Relaxed structures from a DFT study of a free-standing 1.35 nm diameter [001] nanowire of CuAl2 (I4/mcm); 48 atoms per repeat

They can include metastable forms, forms that only their symmetry keeps from distorting, and reference structures, such as a clean host or a free molecule. Many lattices were held, and may come from another functional.

A wire (32 Al and 16 Cu atoms), relaxed in PBEsol:
48
Lattice="4.7938 0 0 0 24.6 0 0 -12.3 21.3042" pbc="T F F"
Al 2.397 7.92 5.192
Al 0 3.649 5.282
Cu 1.206 5.766 5.631
Cu 3.587 5.766 5.631
Cu 1.194 9.957 5.899
Cu 3.6 9.957 5.899
Al 2.397 3.622 6.364
Al 0 7.818 6.385
Al 2.397 1.24 7.605
Al 0 2.257 7.679
Al 0 4.976 7.74
Al 2.397 6.444 7.744
Al 0 10.834 7.841
Al 2.397 9.144 7.901
Al 2.397 11.891 8.877
Al 2.397 3.597 9.064
Al 0 7.84 9.095
Cu 1.208 1.399 9.789
Cu 3.585 1.399 9.789
Cu 1.197 5.701 9.842
Cu 3.597 5.701 9.842
Cu 1.185 9.922 9.959
Cu 3.609 9.922 9.959
Al 0 12.244 10.219
Al 0 3.527 10.457
Al 2.397 7.802 10.592
Al 0 0.719 11.803
Al 2.397 2.442 11.804
Al 2.397 5.018 11.977
Al 0 6.352 11.984
Al 0 8.969 11.983
Al 2.397 10.67 11.995
Al 2.397 -0.207 12.211
Al 0 11.699 12.834
Al 0 3.604 13.128
Al 2.397 7.756 13.265
Cu 1.209 1.457 13.837
Cu 3.585 1.457 13.837
Cu 1.194 9.886 14.045
Cu 3.6 9.886 14.045
Cu 1.195 5.661 14.125
Cu 3.599 5.661 14.125
Al 2.397 3.505 14.779
Al 0 7.784 14.901
Al 0 2.459 15.732
Al 2.397 8.855 15.902
Al 0 5.021 16.353
Al 2.397 6.251 16.359

A wire (32 Al and 16 Cu atoms), relaxed in r2SCAN:
48
Lattice="4.7938 0 0 0 24.6 0 0 -12.3 21.3042" pbc="T F F"
Al 2.397 7.959 5.217
Al 0 3.694 5.306
Cu 1.207 5.804 5.639
Cu 3.587 5.804 5.639
Cu 1.196 9.992 5.887
Cu 3.598 9.992 5.887
Al 2.397 3.67 6.392
Al 0 7.853 6.385
Al 2.397 1.279 7.609
Al 0 2.288 7.687
Al 0 5.03 7.743
Al 2.397 6.469 7.76
Al 0 10.796 7.837
Al 2.397 9.144 7.894
Al 2.397 11.846 8.799
Al 2.397 3.6 9.098
Al 0 7.828 9.116
Cu 1.209 1.4 9.792
Cu 3.584 1.4 9.792
Cu 1.197 5.697 9.859
Cu 3.597 5.697 9.859
Cu 1.182 9.93 9.96
Cu 3.612 9.93 9.96
Al 0 12.295 10.1
Al 0 3.527 10.469
Al 2.397 7.79 10.601
Al 0 0.77 11.812
Al 2.397 2.45 11.816
Al 2.397 5.025 11.996
Al 0 6.3 12.008
Al 0 8.893 11.983
Al 2.397 10.477 12.01
Al 2.397 -0.171 12.16
Al 0 11.591 12.647
Al 0 3.586 13.127
Al 2.397 7.729 13.284
Cu 1.208 1.435 13.853
Cu 3.586 1.435 13.853
Cu 1.188 9.881 14.056
Cu 3.606 9.881 14.056
Cu 1.194 5.632 14.165
Cu 3.6 5.632 14.165
Al 2.397 3.486 14.712
Al 0 7.771 14.879
Al 0 2.533 15.711
Al 2.397 8.831 15.89
Al 0 5.061 16.431
Al 2.397 6.259 16.399
